Relaxed surfaces of MgIn2Te4 (I-4)

Miller indices refer to the conventional cell with roughly a = 6.2 Å, c = 12.4 Å. A slab's termination, or an adsorbate's site, needn't be the most stable one. Unless it was free, the lattice is the bulk crystal's, which may come from another functional.

A (101) slab (6 In, 3 Mg and 12 Te atoms), relaxed in r2SCAN+rVV10 with the first 9 atoms held:
21
Lattice="6.2803 0 0 -3.1402 6.9886 0 0 0 29.9034" pbc="T T F"
Te -1.428 3.291 11.512
Te 1.715 6.452 12.781
Mg 3.14 4.167 13.548
Te 1.428 2.01 14.059
In 0 6.956 14.951
Te -1.715 4.913 15.84
In 0 2.756 16.353
Te 4.853 0.469 17.123
Te 1.715 3.63 18.391
Te 4.662 2.181 6.98
Mg 5.953 0.306 8.372
Te 1.477 4.867 8.433
In 3.25 2.801 9.197
Te 1.533 0.817 10.347
In -0.006 5.542 10.695
Mg 3.195 1.415 19.134
Te -1.534 6.117 19.583
In 0.085 4.01 20.629
In 2.798 6.635 21.408
Te 4.562 2.042 21.554
Te 1.604 4.68 22.853

A (100) slab (8 In, 4 Mg and 16 Te atoms), relaxed in r2SCAN+rVV10:
28
Lattice="6.2803 0 0 0 12.4868 0 0 0 27.19" pbc="T T F"
Te 1.491 7.636 6.97
Te 4.772 11.055 7.057
In 0.018 9.266 8.53
Mg 2.764 6.713 9.108
In 3.515 11.975 9.238
Te 4.79 1.738 10.28
Te 1.457 4.551 10.296
Te 4.654 8.053 10.576
Te 1.517 10.716 10.577
Mg 0.005 0.081 12.017
In 6.239 6.241 11.986
In 3.117 3.142 12.08
Te 1.713 7.929 13.414
Te 4.568 10.829 13.431
Te 1.428 1.686 13.776
Te 4.853 4.585 13.759
In 0.023 9.385 15.11
Mg 3.135 6.324 15.173
In 3.181 12.484 15.204
Te 4.766 1.809 16.614
Te 1.623 4.473 16.613
Te 4.63 7.981 16.909
Te 1.683 10.794 16.894
In 5.905 5.731 17.952
Mg 0.376 0.469 18.082
In 3.122 3.023 18.66
Te 4.649 4.812 20.133
Te 1.65 1.393 20.22

A (103) slab (8 In, 4 Mg and 16 Te atoms), relaxed in r2SCAN+rVV10 with the first 12 atoms held:
28
Lattice="6.2803 0 0 -3.1402 11.3016 0 0 0 27.4187" pbc="T T F"
In 3.14 4.281 11.107
Te 1.425 6.408 11.732
In 3.14 8.623 11.974
Te 1.428 10.839 12.214
Mg 0 1.663 12.841
Te 4.855 4.028 13.31
Te -1.428 7.981 14.109
In 0 10.347 14.576
Te 1.425 1.173 15.202
In 3.14 3.388 15.443
Te 1.428 5.604 15.684
Mg 3.14 7.73 16.311
Te 1.568 7.142 7.039
Te 4.763 0.442 7.455
In 2.7 9.308 8.095
Te 4.519 4.704 8.667
In -0.346 2.343 8.978
Mg 0.046 6.831 9.289
Te -1.42 9.243 9.831
Te 1.782 1.829 10.641
Te 1.744 10.138 16.761
Te 4.887 2.78 17.54
In 0.094 5.149 18.167
In -0.413 9.679 18.483
Te -1.749 7.264 18.691
Mg 2.751 2.633 19.34
Te 1.502 0.277 19.865
Te 1.623 4.843 20.368

A (110) slab (8 In, 4 Mg and 16 Te atoms), relaxed in r2SCAN+rVV10 with the first 14 atoms held:
28
Lattice="7.6617 0 0 -2.5136 7.2376 0 0 0 30.0876" pbc="T T F"
Te -0.097 2.792 11.611
Mg 0 0 11.814
In 2.574 3.619 11.814
Te 2.479 6.413 12.017
Te 3.839 2.47 14.036
In -1.257 3.619 14.034
Te -1.013 6.419 14.032
Te 2.477 6.41 16.052
In 0 0 16.255
Mg 2.574 3.619 16.255
Te -0.095 2.794 16.457
In 3.831 0 18.475
Te 4.074 2.801 18.473
Te -1.249 6.089 18.477
Te 0.007 2.729 6.548
Te 2.383 6.455 7.181
Mg 2.132 3.746 7.824
In 7.325 0.468 7.916
Te 4.045 2.79 9.532
Te -1.336 6.045 9.527
In 1.22 7.235 9.654
Te -0.052 2.734 20.352
In 2.572 3.601 20.761
Mg -2.464 7.22 20.815
Te 2.498 6.405 20.869
In 6.022 3.945 22.332
Te 3.807 2.483 22.956
Te -1.104 6.454 23.055

A (102) slab (10 In, 5 Mg and 20 Te atoms), relaxed in r2SCAN+rVV10 with the first 7 atoms held:
35
Lattice="6.2803 0 0 0 17.7113 0 0 0 23.5906" pbc="T T F"
Te 4.568 6.596 11.598
In 0 4.376 11.796
Mg 0 8.803 11.796
Te 4.855 11.214 11.792
Te 4.853 15.247 11.802
In 0 17.659 11.796
Te 4.566 2.157 11.993
Te 4.851 6.582 6.62
Te 4.469 15.45 7.048
Te 4.645 2.016 7.238
Te 4.601 10.987 7.212
In 5.815 4.31 7.856
In 5.946 8.658 7.915
Mg 5.911 13.386 7.868
Te 1.359 17.661 9.354
Mg 3.133 2.122 9.509
In 3.224 15.562 9.458
Te 1.694 4.613 9.566
Te 1.812 8.543 9.63
In 3.077 11.066 9.62
Te 1.469 13.293 9.889
Te 1.574 13.194 13.705
Te 1.776 0.207 13.993
Te 1.707 4.169 14.002
Mg 3.125 15.479 13.989
In 3.156 6.614 14.111
In 3.171 10.811 14.052
Te 1.314 8.761 14.273
In 5.894 13.143 15.58
In 5.944 0.152 15.752
Mg 5.837 4.35 15.769
Te 4.707 6.714 16.32
Te 4.652 10.91 16.402
Te 4.618 15.473 16.41
Te 4.74 2.151 16.976
